Relaxed structures from a DFT study of Ti(OiPr)4 adsorbed on hydroxylated monoclinic ZrO2(-111), with 4.5 bridging OH per nm²

They can include metastable forms and reference structures, such as a clean host or a free molecule. Learned potentials proposed many of the starting structures, and made any amorphous part.

A slab (C12H44O108TiZr48), relaxed in r2SCAN+rVV10 with the first 60 atoms held:
213
Lattice="14.6517 0 0 -6.0015 12.1076 0 0 0 34" pbc="T T F"
H 1.131 1.659 5
H 8.457 1.659 5
H -1.87 7.713 5
H 5.456 7.713 5
H 4.787 4.628 5.131
H 12.113 4.628 5.131
H 1.786 10.682 5.131
H 9.112 10.682 5.131
O 1.123 2.537 5.399
O 8.449 2.537 5.399
O -1.877 8.591 5.399
O 5.449 8.591 5.399
O -1.787 4.908 5.664
O 5.539 4.908 5.664
O -4.788 10.962 5.664
O 2.538 10.962 5.664
O 6.414 1.026 6.315
O 13.74 1.026 6.315
O 3.413 7.08 6.315
O 10.739 7.08 6.315
O 4.381 2.537 6.561
O 11.707 2.537 6.561
Zr -0.782 3.188 6.647
Zr 6.544 3.188 6.647
O 0.921 4.54 6.63
O 8.247 4.54 6.63
O 1.38 8.591 6.561
O 8.706 8.591 6.561
Zr -3.783 9.241 6.647
Zr 3.543 9.241 6.647
O -2.079 10.593 6.63
O 5.247 10.593 6.63
Zr 4.558 0.379 7.045
Zr 11.884 0.379 7.045
Zr 1.557 6.433 7.045
Zr 8.883 6.433 7.045
Zr 2.424 2.998 7.1
Zr 9.75 2.998 7.1
Zr -0.577 9.052 7.1
Zr 6.749 9.052 7.1
O 2.529 0.853 7.176
O 9.855 0.853 7.176
O -0.472 6.906 7.176
O 6.854 6.906 7.176
Zr 0.635 0.092 7.404
Zr 7.96 0.092 7.404
Zr -2.366 6.146 7.404
Zr 4.96 6.146 7.404
O 3.163 4.921 7.742
O 10.489 4.921 7.742
O 0.162 10.975 7.742
O 7.488 10.975 7.742
O 0.56 2.258 8.026
O 7.886 2.258 8.026
O -2.441 8.312 8.026
O 4.885 8.312 8.026
O -1.381 4.368 8.24
O 5.945 4.368 8.24
O -4.381 10.422 8.24
O 2.944 10.422 8.24
O 4.81 0.681 8.98
O 12.135 0.695 8.998
O 1.787 6.723 8.989
O 9.125 6.736 8.982
O 10.198 2.833 9.323
O 2.864 2.851 9.313
O -0.145 8.871 9.316
O 7.183 8.904 9.322
O 0.368 0.152 9.545
O 7.703 0.151 9.549
O -2.626 6.198 9.546
O 4.692 6.206 9.54
Zr 2.822 4.996 9.841
Zr 10.16 4.985 9.846
Zr -0.18 11.039 9.84
Zr 7.135 11.08 9.885
O 8.232 4.314 10.01
O -2.098 10.351 10.014
O 5.212 10.365 10.011
O 0.893 4.307 10.052
Zr 0.95 2.151 10.158
Zr 8.282 2.163 10.159
Zr 6.245 4.771 10.248
Zr -2.067 8.204 10.172
Zr 5.265 8.217 10.155
Zr -4.093 10.813 10.248
Zr -1.106 4.739 10.286
Zr 3.226 10.81 10.259
O -1.036 2.618 10.441
O 6.286 2.626 10.411
O -4.049 8.675 10.403
O 3.265 8.66 10.407
Zr 4.365 1.937 10.565
Zr 11.702 1.911 10.628
Zr 1.339 7.979 10.584
Zr 8.672 7.995 10.57
O 2.507 0.708 10.842
O 9.83 0.717 10.895
O -0.533 6.736 10.928
O 6.809 6.778 10.877
O 4.32 4.093 11.099
O 11.631 4.075 11.112
O 1.281 10.126 11.095
O 8.638 10.144 11.111
O 5.381 0.192 11.427
O 2.374 6.247 11.438
O 9.731 6.278 11.426
O 12.716 0.2 11.497
O 1.242 2.52 12.173
O 8.552 2.539 12.176
O -1.789 8.589 12.203
O 5.571 8.626 12.179
O 6.629 4.671 12.386
O -3.722 10.715 12.385
O 3.538 10.674 12.366
O -0.771 4.625 12.55
O 4.028 2.007 12.659
O 1.004 8.061 12.688
O 8.33 8.068 12.678
O 11.42 2.01 12.772
Zr 2.235 0.743 12.975
Zr 9.511 0.754 12.998
Zr 6.549 6.835 13.021
Zr -0.806 6.823 13.055
O 4.661 6.089 13.233
O 0.316 0.041 13.28
O 7.637 0.021 13.267
Zr 4.795 3.926 13.293
Zr 1.733 9.978 13.323
Zr 9.064 9.998 13.324
Zr 5.612 0.492 13.365
Zr 12.015 3.91 13.432
O -2.68 6.055 13.433
Zr 2.63 6.574 13.367
Zr 9.92 6.56 13.368
Zr 12.948 0.5 13.561
O 10.01 4.395 13.661
Zr 4.934 9.779 13.75
O 6.258 2.388 13.789
Zr 0.82 3.778 13.77
Zr 7.964 3.753 13.766
O 2.835 4.43 13.817
O 3.252 8.444 13.807
O -4.085 8.46 13.802
Zr -2.391 9.802 13.787
O -0.221 10.45 13.852
O 7.122 10.448 13.899
O 5.026 11.871 13.96
O -0.985 2.477 14.148
O 0.764 5.93 14.119
O 8.076 5.934 14.139
O -2.239 11.946 14.105
O 1.835 2.025 14.623
O 9.014 2.039 14.738
O -1.338 8.13 14.773
O 5.958 8.08 14.757
O 6.056 4.396 15.015
O 3.004 10.443 15.032
O -4.297 10.46 15.034
H 9.82 2.342 15.177
H -0.561 8.478 15.224
H 2.511 2.271 15.257
H 6.719 8.391 15.259
H 6.051 5.278 15.405
H 2.969 11.322 15.425
H -4.342 11.352 15.4
O 12.101 3.906 15.553
H 10.855 5.532 15.625
O 12.674 0.797 15.778
O 0.325 3.929 15.892
H 5.722 11.123 15.993
H 0.018 4.822 16.085
Ti -0.944 2.407 16.277
C 11.418 4.899 16.329
H -1.614 6.315 16.29
H 10.102 0.737 16.545
H 2.3 0.785 16.557
C 6.054 11.94 16.643
H 9.658 3.696 16.717
O 0.421 1.439 16.933
C -2.241 5.81 17.027
H 7.899 10.939 17.09
C 10.826 0.427 17.299
H 2.316 3.225 17.259
C 10.394 4.287 17.268
C 1.714 1.146 17.414
H -2.77 6.591 17.579
C 7.041 11.347 17.626
H -1.629 5.244 17.725
H 9.853 5.08 17.79
H 11.092 1.301 17.894
O 13.06 2.843 17.93
H 4.348 11.796 17.948
C 2.392 2.394 17.963
H 10.878 3.644 17.999
H -4.739 11.219 18.012
H 3.446 2.189 18.164
H 6.557 10.539 18.179
H 7.404 12.089 18.337
C 1.686 0.02 18.437
H -3.293 11.909 18.755
H 1.921 2.704 18.898
H 0.255 4.38 18.989
H -0.305 1.934 19.23
C -1.089 2.703 19.248
H 1.107 0.301 19.319
C -0.473 4.014 19.715
H 12.05 1.286 19.894
H -1.244 4.775 19.851
C 12.453 2.255 20.187
H 11.64 2.984 20.189
H 0.035 3.87 20.671
H 12.839 2.17 21.205

A slab (H16O104Zr48), relaxed in r2SCAN+rVV10 with the first 60 atoms held:
168
Lattice="14.6517 0 0 -6.0015 12.1076 0 0 0 27" pbc="T T F"
H 1.131 1.659 5
H 8.457 1.659 5
H -1.87 7.713 5
H 5.456 7.713 5
H 4.787 4.628 5.131
H 12.113 4.628 5.131
H 1.786 10.682 5.131
H 9.112 10.682 5.131
O 1.123 2.537 5.399
O 8.449 2.537 5.399
O -1.877 8.591 5.399
O 5.449 8.591 5.399
O -1.787 4.908 5.664
O 5.539 4.908 5.664
O -4.788 10.962 5.664
O 2.538 10.962 5.664
O 6.414 1.026 6.315
O 13.74 1.026 6.315
O 3.413 7.08 6.315
O 10.739 7.08 6.315
O 4.381 2.537 6.561
O 11.707 2.537 6.561
Zr -0.782 3.188 6.647
Zr 6.544 3.188 6.647
O 0.921 4.54 6.63
O 8.247 4.54 6.63
O 1.38 8.591 6.561
O 8.706 8.591 6.561
Zr -3.783 9.241 6.647
Zr 3.543 9.241 6.647
O -2.079 10.593 6.63
O 5.247 10.593 6.63
Zr 4.558 0.379 7.045
Zr 11.884 0.379 7.045
Zr 1.557 6.433 7.045
Zr 8.883 6.433 7.045
Zr 2.424 2.998 7.1
Zr 9.75 2.998 7.1
Zr -0.577 9.052 7.1
Zr 6.749 9.052 7.1
O 2.529 0.853 7.176
O 9.855 0.853 7.176
O -0.472 6.906 7.176
O 6.854 6.906 7.176
Zr 0.635 0.092 7.404
Zr 7.96 0.092 7.404
Zr -2.366 6.146 7.404
Zr 4.96 6.146 7.404
O 3.163 4.921 7.742
O 10.489 4.921 7.742
O 0.162 10.975 7.742
O 7.488 10.975 7.742
O 0.56 2.258 8.026
O 7.886 2.258 8.026
O -2.441 8.312 8.026
O 4.885 8.312 8.026
O -1.381 4.368 8.24
O 5.945 4.368 8.24
O -4.381 10.422 8.24
O 2.944 10.422 8.24
O 4.8 0.681 8.988
O 12.127 0.68 8.988
O 1.801 6.736 8.984
O 9.126 6.735 8.988
O 2.866 2.839 9.317
O 10.192 2.841 9.317
O -0.138 8.896 9.317
O 7.193 8.894 9.32
O 0.37 0.149 9.546
O 7.694 0.151 9.546
O -2.634 6.204 9.546
O 4.693 6.204 9.546
Zr 2.825 4.993 9.843
Zr 10.15 4.992 9.843
Zr -0.177 11.049 9.844
Zr 7.151 11.046 9.843
O 0.897 4.308 10.005
O 8.222 4.305 10.008
O -2.105 10.361 10.011
O 5.225 10.361 10.01
Zr 0.941 2.163 10.168
Zr 8.265 2.162 10.17
Zr -2.063 8.215 10.169
Zr 5.264 8.215 10.171
Zr -1.091 4.764 10.261
Zr 6.233 4.762 10.264
Zr -4.092 10.818 10.264
Zr 3.235 10.82 10.261
O -1.047 2.618 10.422
O 6.277 2.615 10.422
O -4.051 8.671 10.425
O 3.277 8.673 10.42
Zr 4.348 1.931 10.586
Zr 11.676 1.933 10.583
Zr 1.348 7.988 10.579
Zr 8.672 7.983 10.588
O 2.48 0.719 10.888
O 9.81 0.721 10.882
O -0.519 6.773 10.882
O 6.806 6.771 10.885
O 4.307 4.08 11.109
O 11.635 4.082 11.111
O 1.309 10.14 11.106
O 8.632 10.139 11.12
O 5.37 0.189 11.442
O 12.714 0.192 11.438
O 9.695 6.24 11.439
O 2.372 6.251 11.432
O 1.249 2.563 12.188
O 8.57 2.565 12.196
O -1.757 8.617 12.193
O 5.562 8.611 12.197
O -0.709 4.658 12.396
O 6.603 4.658 12.398
O -3.728 10.726 12.402
O 3.616 10.718 12.394
O 4.008 2 12.693
O 11.339 2 12.686
O 1.009 8.062 12.681
O 8.329 8.053 12.692
Zr 2.225 0.776 13.03
Zr 9.545 0.765 13.023
Zr -0.782 6.821 13.023
Zr 6.541 6.813 13.026
O 7.648 0.019 13.241
O -2.675 6.066 13.246
O 0.332 0.012 13.337
Zr 4.744 3.923 13.338
Zr 12.085 3.92 13.334
O 4.644 6.068 13.265
Zr 1.754 9.982 13.324
Zr 9.086 9.971 13.333
Zr 5.619 0.487 13.382
Zr 12.941 0.48 13.377
Zr 2.616 6.548 13.369
Zr 9.947 6.532 13.376
O -1.077 2.374 13.824
O 6.255 2.385 13.793
Zr 7.948 3.734 13.788
Zr 0.647 3.759 13.776
O 2.769 4.389 13.803
O -4.072 8.433 13.776
O 3.253 8.445 13.794
Zr -2.366 9.791 13.787
Zr 4.953 9.79 13.788
O 10.13 4.383 13.875
O -0.2 10.442 13.871
O 7.117 10.434 13.865
O 0.761 5.918 14.12
O 8.088 5.887 14.112
O -2.241 11.937 14.107
O 5.087 11.95 14.117
O 1.604 2.043 14.769
O 8.961 2.008 14.763
O -1.366 8.066 14.762
O 5.96 8.062 14.765
O -1.261 4.394 15.029
O 6.05 4.387 15.029
O -4.231 10.398 15.049
O 3.049 10.45 15.026
H 0.93 1.551 15.251
H 9.715 2.292 15.29
H -0.615 8.335 15.301
H 6.715 8.344 15.292
H -1.27 5.273 15.427
H 6.036 5.262 15.434
H 3.037 11.326 15.427
H -4.185 11.268 15.46

The free adsorbate (C12H28O4Ti), relaxed in r2SCAN+rVV10:
45
C12H28O4Ti
Ti 0.03 0.245 -0.69
C 2.478 -0.622 1.8
C 2.782 -0.785 0.321
C 3.327 -2.166 -0.005
O 1.619 -0.561 -0.444
H 2.058 0.364 2.002
H 1.749 -1.373 2.114
H 3.385 -0.747 2.395
H 3.524 -0.03 0.021
H 2.607 -2.93 0.295
H 3.509 -2.262 -1.075
H 4.264 -2.344 0.526
C -2.877 1.266 1.081
C -1.589 0.944 1.822
C -1.679 -0.359 2.598
O -0.513 0.874 0.909
H -2.771 2.196 0.521
H -3.11 0.464 0.377
H -3.709 1.372 1.779
H -1.36 1.761 2.52
H -0.736 -0.569 3.104
H -2.474 -0.314 3.345
H -1.895 -1.182 1.912
C -3.038 -2.377 -1.163
C -1.604 -2.205 -1.636
C -0.656 -3.193 -0.978
O -1.196 -0.878 -1.383
H -3.41 -3.372 -1.414
H -3.093 -2.252 -0.079
H -3.685 -1.634 -1.63
H -1.571 -2.349 -2.725
H -0.677 -3.065 0.107
H 0.366 -3.03 -1.322
H -0.945 -4.22 -1.211
C 2.201 2.808 -1.089
C 0.838 2.922 -1.755
C -0.069 3.908 -1.035
O 0.21 1.657 -1.816
H 2.726 3.766 -1.107
H 2.814 2.064 -1.6
H 2.084 2.503 -0.044
H 0.977 3.255 -2.793
H 0.373 4.906 -1.026
H -1.039 3.96 -1.529
H -0.221 3.583 -0.003
